Relaxed structures from a DFT study of randomly placed P atoms on Mo sites in Mo (Im-3m); 6.0 per 100 lattice sites

They can include metastable forms, forms that only their symmetry keeps from distorting, and reference structures, such as a clean host or a free molecule. Many lattices were held, and may come from another functional. Learned potentials proposed many of the starting structures, and made any amorphous part.

A periodic cell (188 Mo and 12 P atoms), relaxed in PBEsol with the lattice free:
200
Lattice="-3.1134 -6.2195 -12.4276 3.1088 -12.4039 6.1975 -13.977 -1.5473 4.6483" pbc="T T T"
Mo -4.668 -7.797 -10.896
Mo -3.116 -9.352 -9.344
Mo -6.218 -9.341 -9.34
Mo -6.23 -6.237 -9.329
Mo -3.102 -6.235 -9.335
Mo -1.571 -13.981 -7.773
Mo -7.791 -10.882 -7.767
Mo -4.665 -10.869 -7.773
Mo -1.557 -10.877 -7.773
Mo -13.981 -7.79 -7.772
Mo -10.875 -7.769 -7.775
Mo -7.774 -7.782 -7.763
Mo -4.668 -7.752 -7.779
Mo -1.565 -7.765 -7.774
Mo -4.672 -4.662 -7.784
Mo -6.213 -15.52 -6.25
Mo -3.129 -15.549 -6.224
Mo -12.458 -12.434 -6.246
Mo -9.332 -12.426 -6.239
Mo -6.23 -12.43 -6.237
Mo -3.116 -12.426 -6.232
Mo -15.54 -9.335 -6.243
Mo -12.437 -9.331 -6.223
Mo -9.33 -9.313 -6.206
Mo -6.226 -9.318 -6.227
Mo -3.108 -9.314 -6.206
Mo -12.432 -6.208 -6.207
Mo -9.339 -6.203 -6.183
Mo -6.219 -6.219 -6.214
Mo -3.106 -6.2 -6.22
Mo -7.757 -17.08 -4.668
P -4.703 -17.06 -4.733
Mo -1.564 -17.117 -4.696
Mo -13.998 -13.968 -4.689
Mo -10.888 -13.964 -4.684
Mo -7.78 -13.972 -4.698
Mo -4.68 -13.981 -4.691
Mo -1.56 -13.985 -4.686
Mo -13.973 -10.867 -4.682
Mo -10.875 -10.861 -4.676
Mo -7.765 -10.865 -4.657
Mo -4.659 -10.884 -4.678
Mo -1.56 -10.877 -4.657
Mo -13.978 -7.756 -4.664
Mo -10.881 -7.766 -4.669
Mo -7.771 -7.753 -4.655
Mo -4.664 -7.759 -4.665
Mo -1.54 -7.76 -4.668
Mo -7.76 -4.653 -4.679
Mo -4.665 -4.635 -4.676
Mo -1.544 -4.633 -4.674
Mo -3.155 -15.569 -3.189
Mo -9.334 -18.628 -3.133
Mo -6.223 -18.63 -3.124
Mo -12.432 -15.517 -3.124
Mo -9.331 -15.528 -3.128
Mo -6.217 -15.534 -3.138
Mo -0.011 -15.532 -3.127
Mo -0.042 -12.452 -3.089
Mo -12.43 -12.41 -3.114
Mo -9.327 -12.426 -3.122
Mo -6.216 -12.418 -3.128
Mo -3.103 -12.432 -3.11
Mo -12.434 -9.296 -3.1
Mo -9.327 -9.308 -3.09
Mo -6.208 -9.306 -3.112
Mo -3.095 -9.304 -3.103
Mo -15.534 -6.203 -3.11
Mo -12.416 -6.196 -3.111
Mo -9.337 -6.189 -3.101
Mo -6.214 -6.204 -3.108
Mo -3.105 -6.196 -3.109
Mo -6.205 -3.092 -3.12
Mo -3.089 -3.083 -3.118
P -1.721 -14.153 -1.759
Mo -13.997 -17.08 -1.59
Mo -10.88 -17.087 -1.574
Mo -7.776 -17.072 -1.567
Mo -4.678 -17.095 -1.586
Mo -13.982 -13.974 -1.568
Mo -10.875 -13.978 -1.57
Mo -7.75 -13.972 -1.589
Mo -4.664 -13.978 -1.575
Mo -13.976 -10.861 -1.574
Mo -10.863 -10.867 -1.562
Mo -7.766 -10.86 -1.551
Mo -4.647 -10.871 -1.57
Mo -13.965 -7.745 -1.566
Mo -7.759 -4.663 -1.557
P -1.554 -4.651 -1.649
Mo -13.978 -4.634 -1.563
Mo -4.642 -4.644 -1.564
Mo -1.544 -1.555 -1.559
Mo -1.529 -10.815 -1.525
Mo -7.795 -7.76 -1.53
Mo -10.833 -7.749 -1.535
Mo -4.658 -7.749 -1.546
Mo -1.547 -7.729 -1.547
Mo -10.86 -4.667 -1.531
Mo -3.102 -15.5 -0.05
Mo -0.038 -15.482 -0.059
Mo -12.457 -18.627 -0.04
Mo -12.433 -15.517 -0.005
Mo -9.32 -15.507 -0.021
Mo -6.229 -15.521 -0.013
Mo -12.445 -12.419 0.012
Mo -9.331 -12.408 -0.002
Mo -6.195 -12.418 -0.021
Mo -3.07 -12.42 -0.043
P -9.303 -9.379 -0.003
Mo -12.41 -9.301 -0.001
Mo -6.226 -9.308 -0.01
Mo -3.112 -9.297 0.006
Mo 0.002 -9.28 0.007
Mo -12.421 -6.195 -0.006
Mo -6.227 -6.21 -0.01
Mo -3.095 -6.188 -0.004
Mo -0.033 -6.166 -0.003
P -9.275 -6.143 -0.003
Mo -9.316 -3.093 -0.013
Mo -6.213 -3.095 -0.014
Mo -3.065 -3.147 -0.016
Mo -0.06 -3.137 -0.025
P 0.077 -12.306 0.089
Mo -10.877 -17.053 1.536
Mo -7.759 -13.972 1.531
Mo -4.641 -13.959 1.534
Mo -1.521 -13.911 1.532
Mo 1.549 -13.912 1.523
Mo -10.861 -10.856 1.539
Mo -7.75 -10.869 1.545
Mo -4.639 -10.861 1.528
Mo -7.784 -7.761 1.524
Mo -4.657 -7.752 1.546
Mo -13.975 -7.738 1.546
Mo -10.834 -7.75 1.517
Mo -13.973 -4.658 1.539
Mo -10.856 -4.657 1.515
Mo -4.638 -4.638 1.544
Mo -4.659 -1.545 1.546
P -7.775 -17.043 1.554
Mo -10.883 -13.953 1.551
Mo -13.955 -10.852 1.564
Mo -1.531 -10.817 1.568
Mo 1.539 -10.819 1.555
Mo -1.541 -7.747 1.563
Mo -7.749 -4.672 1.55
Mo -7.764 -1.568 1.554
P -1.615 -4.718 1.65
Mo -12.405 -15.477 3.115
Mo -9.309 -15.522 3.082
Mo -6.22 -15.516 3.074
Mo -12.432 -12.409 3.131
Mo -9.319 -12.402 3.102
Mo -6.208 -12.414 3.086
Mo -3.102 -12.398 3.081
Mo 0.005 -12.401 3.087
Mo -12.417 -9.28 3.1
Mo -9.323 -9.3 3.067
Mo -6.207 -9.299 3.099
Mo -3.134 -9.288 3.098
P 0.033 -9.282 3.096
Mo -12.405 -6.192 3.109
Mo -9.34 -6.186 3.072
Mo -6.212 -6.22 3.094
Mo -3.115 -6.226 3.109
Mo -0.006 -6.189 3.089
Mo -12.437 -3.125 3.098
Mo -9.336 -3.104 3.096
Mo -6.22 -3.105 3.098
Mo -7.766 -13.952 4.634
Mo -1.546 -13.959 4.64
Mo -4.642 -13.95 4.641
Mo -7.758 -10.863 4.642
Mo -4.654 -10.851 4.635
Mo 1.544 -10.852 4.629
Mo -1.535 -10.837 4.618
Mo -10.864 -7.753 4.634
Mo -7.754 -7.753 4.634
Mo -1.523 -7.773 4.635
Mo -7.776 -4.656 4.646
P -10.899 -4.628 4.627
Mo -13.973 -1.561 4.636
Mo -10.838 -13.937 4.653
Mo -10.861 -10.848 4.656
P -4.624 -7.741 4.652
Mo -9.318 -15.498 6.189
P -9.316 -12.398 6.201
Mo -6.217 -12.421 6.185
Mo -3.097 -12.394 6.196
Mo -0.012 -12.4 6.181
Mo -12.433 -9.287 6.208
Mo -9.318 -9.314 6.173
Mo -6.21 -9.293 6.184
Mo -12.413 -6.177 6.163
Mo -10.855 -13.942 7.722
Mo -7.771 -13.948 7.742
Mo -10.845 -10.856 7.741
Mo -7.76 -10.848 7.728
Mo -9.32 -12.417 9.293

A periodic cell (188 Mo and 12 P atoms), relaxed in PBEsol with the lattice free:
200
Lattice="-0.0143 -6.1956 -12.4144 -12.4481 -6.247 3.1151 -6.1852 12.4176 -6.2277" pbc="T T T"
Mo -7.768 4.673 -17.114
Mo -12.388 3.102 -15.553
Mo -9.326 3.082 -15.546
Mo -6.202 3.1 -15.54
Mo -6.209 6.207 -15.547
P -12.428 -0.031 -15.434
Mo -17.123 -1.576 -13.994
Mo -14.005 -1.574 -13.982
Mo -10.884 -1.569 -13.974
Mo -7.767 -1.568 -13.982
Mo -4.649 -1.549 -13.994
Mo -17.091 1.525 -13.955
Mo -13.967 1.512 -14.003
Mo -10.882 1.519 -13.986
Mo -7.758 1.539 -13.978
Mo -4.65 1.541 -13.984
Mo -10.855 4.638 -13.965
Mo -7.748 4.653 -13.988
Mo -6.191 -3.106 -12.45
Mo -3.193 -6.185 -12.42
Mo -15.538 -3.135 -12.439
Mo -12.42 -3.147 -12.424
Mo -9.317 -3.139 -12.428
Mo -3.084 -3.094 -12.43
Mo -15.539 -0.033 -12.427
Mo -12.431 -0.028 -12.421
Mo -9.314 -0.025 -12.424
Mo -6.207 -0.008 -12.419
Mo -3.087 0.008 -12.423
Mo -15.521 3.087 -12.425
Mo -12.422 3.09 -12.428
Mo -9.304 3.091 -12.421
Mo -6.21 3.106 -12.427
Mo -9.297 6.208 -12.426
Mo -6.196 6.224 -12.428
Mo -13.979 -7.808 -10.861
Mo -7.773 -7.762 -10.907
Mo -13.977 -4.693 -10.876
Mo -10.876 -4.698 -10.882
Mo -7.753 -4.727 -10.92
Mo -4.705 -4.707 -10.908
Mo -1.572 -4.665 -10.881
Mo -17.092 -1.589 -10.864
Mo -13.992 -1.58 -10.864
Mo -10.871 -1.583 -10.866
Mo -7.761 -1.583 -10.875
Mo -4.651 -1.569 -10.866
Mo -17.097 1.517 -10.881
Mo -13.986 1.536 -10.873
Mo -10.866 1.541 -10.87
Mo -7.758 1.544 -10.871
Mo -4.651 1.569 -10.867
Mo -13.983 4.649 -10.867
Mo -10.873 4.647 -10.884
Mo -7.756 4.662 -10.876
Mo -4.651 4.682 -10.871
Mo -7.778 7.772 -10.874
Mo -10.868 -7.795 -10.839
P -4.561 -7.825 -10.717
Mo -6.178 9.284 -9.351
Mo -12.413 -9.369 -9.311
Mo -9.304 -9.34 -9.307
Mo -6.194 -6.261 -9.303
Mo -12.43 -6.24 -9.307
Mo -9.308 -6.238 -9.32
Mo -3.113 -6.218 -9.302
Mo -15.539 -3.131 -9.315
Mo -12.427 -3.132 -9.306
Mo -9.312 -3.139 -9.326
Mo -6.219 -3.126 -9.322
Mo -3.12 -3.116 -9.319
Mo -15.546 -0.012 -9.314
Mo -12.438 -0.02 -9.323
Mo -9.328 -0.008 -9.299
Mo -6.216 -0.006 -9.311
Mo -3.111 0.001 -9.315
Mo -18.613 3.053 -9.293
Mo -15.541 3.089 -9.306
Mo -12.425 3.098 -9.319
Mo -9.316 3.12 -9.321
Mo -6.2 3.123 -9.302
Mo -3.108 3.139 -9.293
Mo -12.417 6.218 -9.303
Mo -9.309 6.23 -9.328
Mo -6.189 6.235 -9.34
Mo -13.995 -7.805 -7.752
Mo -10.89 -7.785 -7.75
Mo -7.78 -7.792 -7.757
Mo -10.88 -4.675 -7.757
Mo -7.773 -4.685 -7.757
Mo -4.675 -4.673 -7.774
Mo -1.566 -4.663 -7.761
Mo -13.987 -1.57 -7.752
Mo -10.886 -1.562 -7.753
Mo -7.765 -1.572 -7.76
Mo -4.667 -1.551 -7.755
Mo -1.555 -1.55 -7.753
P -17.085 1.514 -7.789
Mo -14.004 1.545 -7.75
Mo -4.648 1.549 -7.757
Mo -10.897 1.556 -7.768
Mo -7.764 1.565 -7.766
Mo -14.004 4.653 -7.764
Mo -10.857 4.664 -7.772
Mo -7.752 4.683 -7.776
P -4.666 4.696 -7.797
Mo -10.864 7.793 -7.753
Mo -7.786 7.808 -7.797
Mo -13.997 -4.689 -7.748
Mo -17.13 4.692 -7.732
P -12.393 6.222 -6.355
Mo -12.46 -9.339 -6.197
Mo -12.442 -6.223 -6.175
Mo -9.328 -6.226 -6.189
Mo -6.218 -6.202 -6.187
Mo -12.436 -3.108 -6.183
Mo -9.335 -3.115 -6.181
Mo -6.224 -3.098 -6.19
Mo -3.129 -3.11 -6.225
Mo -15.549 -0.008 -6.21
Mo -12.433 0.014 -6.209
Mo -9.327 0.002 -6.201
Mo -6.217 -0.006 -6.196
Mo -3.109 -0.005 -6.2
Mo -15.573 3.102 -6.227
Mo -12.444 3.129 -6.203
Mo -9.324 3.113 -6.207
Mo -6.193 3.123 -6.235
Mo -3.088 3.116 -6.219
Mo -9.323 6.226 -6.226
Mo -6.21 6.212 -6.25
Mo -9.345 9.327 -6.163
Mo -6.218 9.322 -6.244
Mo -15.466 6.226 -6.145
Mo -10.879 -1.535 -4.654
Mo -17.09 1.534 -4.668
Mo -13.979 1.541 -4.654
Mo -10.855 1.555 -4.67
Mo -7.749 1.559 -4.658
Mo -4.661 1.552 -4.688
Mo -17.157 4.619 -4.708
Mo -7.744 4.65 -4.681
Mo -13.985 4.659 -4.658
Mo -10.898 4.689 -4.676
Mo -4.621 4.653 -4.692
Mo -13.863 7.684 -4.665
Mo -10.925 7.664 -4.671
Mo -7.762 7.754 -4.687
Mo -4.645 7.762 -4.695
Mo -10.897 -7.786 -4.623
Mo -13.998 -4.672 -4.634
Mo -10.895 -4.671 -4.63
Mo -7.794 -4.653 -4.629
Mo -4.665 -4.651 -4.638
Mo -13.979 -1.559 -4.64
Mo -4.664 -1.563 -4.618
Mo -1.609 -1.591 -4.63
Mo -7.784 -1.521 -4.642
Mo -1.55 1.506 -4.63
P -9.227 0.101 -3.204
Mo -12.463 -6.25 -3.087
Mo -9.351 -6.221 -3.068
Mo -6.244 -3.089 -3.082
Mo -15.539 -0.016 -3.128
Mo -12.409 -0.033 -3.093
Mo -6.174 0.033 -3.075
Mo -3.173 0.052 -3.076
Mo -15.541 3.107 -3.133
Mo -12.425 3.109 -3.121
Mo -9.315 3.102 -3.126
Mo -6.175 3.099 -3.107
Mo -3.072 3.095 -3.121
Mo -15.568 6.221 -3.14
Mo -9.312 6.174 -3.123
Mo -6.203 6.204 -3.132
Mo -12.418 -3.15 -3.044
Mo -9.368 -3.144 -3.049
P -3.169 -3.079 -3.03
Mo -13.966 -1.597 -1.557
Mo -7.854 -1.563 -1.62
Mo -1.645 -1.587 -1.573
Mo -13.967 1.501 -1.564
Mo -10.841 1.541 -1.601
Mo -7.786 1.516 -1.576
Mo -1.569 1.472 -1.557
P -4.52 1.738 -1.61
Mo -10.91 -4.745 -1.505
Mo -7.773 -4.666 -1.513
Mo -4.75 -1.537 -1.512
P -10.955 -1.798 -1.401
P -6.447 -0.107 -0.154
P -12.67 -6.449 -0.025
Mo -9.315 -3.148 0.038
Mo -12.39 -0.087 -0.027
Mo -9.362 -0.078 -0.036
Mo -15.517 -0.038 -0.011
Mo -12.407 -3.171 0.057
Mo -6.197 -3.071 0.054
P -10.752 -4.536 1.615
Mo -12.441 -6.237 3.094

A periodic cell (188 Mo and 12 P atoms), relaxed in PBEsol with the lattice free:
200
Lattice="-0.019 12.4241 6.2268 0.0084 6.1968 -12.4229 -15.5288 0.0148 0.0179" pbc="T T T"
Mo -6.202 6.206 -12.398
Mo -3.087 6.215 -12.409
Mo -13.951 7.73 -10.885
Mo -10.845 7.748 -10.863
Mo -7.747 7.765 -10.858
Mo -4.65 7.768 -10.852
Mo -1.509 7.767 -10.838
P -15.322 9.202 -9.429
Mo -15.512 6.196 -9.29
Mo -12.418 6.194 -9.298
Mo -9.322 6.191 -9.302
Mo -6.213 6.213 -9.288
Mo -3.094 6.225 -9.296
Mo -12.415 9.308 -9.306
Mo -9.326 9.303 -9.301
Mo -6.202 9.319 -9.303
Mo -3.151 9.321 -9.301
Mo -9.325 12.411 -9.297
Mo -0.064 12.353 -9.269
Mo -13.973 7.761 -7.779
Mo -10.863 7.761 -7.755
Mo -1.531 7.772 -7.772
Mo -14.012 10.846 -7.763
P -1.806 10.849 -7.801
Mo -10.877 10.858 -7.759
Mo -7.753 10.868 -7.758
Mo -10.878 13.968 -7.752
Mo -4.649 13.964 -7.758
Mo -13.966 4.649 -7.734
Mo -10.877 4.651 -7.733
Mo -7.762 4.666 -7.749
Mo -4.671 4.672 -7.722
Mo -1.548 4.671 -7.747
Mo -7.756 7.76 -7.739
Mo -4.663 7.758 -7.729
Mo -4.66 10.872 -7.725
Mo -1.492 13.9 -7.707
Mo -13.951 13.981 -7.738
Mo -7.764 13.964 -7.75
Mo -15.52 3.12 -6.181
Mo -9.322 3.108 -6.19
Mo -6.23 3.109 -6.195
Mo -3.103 3.117 -6.195
Mo -12.413 6.22 -6.17
Mo -9.316 6.21 -6.194
P -6.25 6.228 -6.183
Mo -3.095 6.231 -6.206
Mo -0.013 6.224 -6.207
Mo -12.433 9.322 -6.196
Mo -9.324 9.317 -6.197
Mo -6.228 9.313 -6.184
Mo -3.119 9.33 -6.206
Mo -0.056 9.344 -6.228
Mo -12.436 12.412 -6.225
Mo -9.342 12.419 -6.189
Mo -6.217 12.407 -6.192
Mo -3.085 12.434 -6.181
P -15.272 12.487 -6.187
P -12.423 15.49 -6.169
Mo -9.342 15.526 -6.192
Mo -6.238 15.521 -6.19
Mo -3.108 15.525 -6.165
Mo -0.043 15.499 -6.174
Mo -15.535 18.617 -6.183
Mo -4.676 4.697 -4.656
Mo -4.675 7.756 -4.664
Mo -1.571 7.791 -4.652
Mo -4.656 10.866 -4.653
Mo -1.51 10.916 -4.683
Mo -13.935 13.986 -4.662
Mo -13.983 4.68 -4.645
Mo -10.865 4.661 -4.643
Mo -7.741 4.69 -4.643
Mo -1.561 4.678 -4.641
Mo -7.748 7.746 -4.641
Mo -13.998 7.791 -4.648
Mo -10.875 7.775 -4.637
Mo -13.981 10.898 -4.65
Mo -10.864 10.874 -4.638
Mo -7.774 10.88 -4.642
Mo -10.892 13.977 -4.648
Mo -7.772 13.957 -4.632
Mo -4.674 13.978 -4.642
Mo -13.971 17.048 -4.647
Mo -10.887 17.065 -4.64
Mo -7.78 17.078 -4.627
Mo -4.672 17.101 -4.63
Mo -1.563 17.084 -4.635
P -1.72 14.053 -4.504
Mo -12.415 3.119 -3.108
Mo -9.31 3.124 -3.092
Mo -6.196 3.133 -3.09
Mo -3.101 3.114 -3.093
Mo -0.001 3.107 -3.091
Mo -12.43 6.225 -3.064
Mo -9.307 6.23 -3.089
Mo -3.146 6.226 -3.078
Mo -0.015 6.215 -3.101
Mo -12.435 9.332 -3.092
Mo -9.326 9.321 -3.093
Mo -6.204 9.306 -3.088
Mo -3.109 9.327 -3.107
Mo -0.012 9.329 -3.117
Mo -12.417 12.428 -3.096
Mo -6.238 12.416 -3.088
Mo -3.135 12.445 -3.081
P -9.395 12.496 -3.103
Mo -0.012 12.45 -3.096
Mo -12.433 15.531 -3.054
Mo -9.339 15.513 -3.078
Mo -6.231 15.532 -3.069
Mo -0.036 15.515 -3.103
Mo -3.138 15.552 -3.059
Mo -6.159 6.23 -3.008
Mo -10.855 1.556 -1.554
P -4.632 4.591 -1.593
Mo -10.87 10.89 -1.551
Mo -1.563 10.87 -1.555
Mo -13.978 1.547 -1.549
Mo -1.545 1.546 -1.543
Mo -7.752 1.574 -1.543
Mo -4.644 1.57 -1.53
Mo -13.992 4.678 -1.528
Mo -10.855 4.673 -1.533
Mo -7.732 4.675 -1.547
Mo -1.597 4.657 -1.541
Mo -13.996 7.776 -1.523
Mo -10.864 7.759 -1.525
Mo -7.754 7.772 -1.532
Mo -1.593 7.755 -1.536
P -4.656 7.861 -1.532
Mo -13.999 10.89 -1.542
Mo -7.78 10.877 -1.548
Mo -4.667 10.87 -1.544
Mo -13.982 13.997 -1.525
Mo -10.88 13.978 -1.524
Mo -7.791 13.963 -1.542
Mo -4.678 13.967 -1.526
Mo -1.565 13.981 -1.539
Mo -9.317 0.011 0.006
Mo -12.415 3.101 -0.011
Mo -9.302 3.118 0.014
Mo -6.174 3.146 0.023
Mo -0.01 3.096 -0.008
Mo -9.306 6.22 0.015
Mo -6.176 6.206 -0.031
Mo -3.158 6.152 -0.004
Mo -0.028 6.195 0.021
Mo -12.435 9.328 0.019
Mo -9.328 9.321 0.012
Mo -6.23 9.318 0.003
Mo -3.115 9.303 0.012
Mo -0.021 9.297 0.003
Mo -15.536 12.424 0.025
Mo -12.433 12.414 0.016
Mo -9.332 12.42 0.022
Mo -6.232 12.434 0.022
Mo -3.118 12.416 0.026
P -12.423 15.512 -0.019
Mo -3.128 3.142 0.053
P -12.459 6.188 0.051
Mo -13.977 4.647 1.549
Mo -10.861 4.677 1.547
Mo -4.662 7.719 1.537
Mo -1.51 4.619 1.573
Mo -7.737 4.671 1.559
P -4.629 4.671 1.631
Mo -14 7.736 1.573
Mo -1.565 7.728 1.586
Mo -10.892 7.759 1.551
Mo -7.767 7.769 1.566
Mo -1.56 10.849 1.569
Mo -13.998 10.862 1.576
Mo -10.873 10.875 1.568
Mo -7.774 10.877 1.573
Mo -4.668 10.852 1.567
Mo -13.983 13.996 1.568
Mo -10.891 14 1.568
Mo -7.777 13.983 1.575
Mo -4.675 13.982 1.576
Mo -1.572 13.97 1.56
Mo -12.45 6.209 3.104
Mo -6.22 6.216 3.113
Mo -3.144 6.19 3.101
Mo -15.537 9.291 3.138
Mo -12.443 9.314 3.124
Mo -9.342 9.319 3.118
Mo -6.22 9.317 3.123
Mo -3.105 9.294 3.127
Mo -15.533 12.42 3.137
Mo -12.441 12.424 3.124
Mo -9.343 12.437 3.116
Mo -6.234 12.434 3.128
Mo -3.109 12.416 3.129
Mo -1.567 10.841 4.679
Mo -13.992 10.855 4.692
Mo -10.889 10.865 4.675
Mo -7.767 10.877 4.682
Mo -4.663 10.882 4.687
Mo -12.432 12.419 6.229
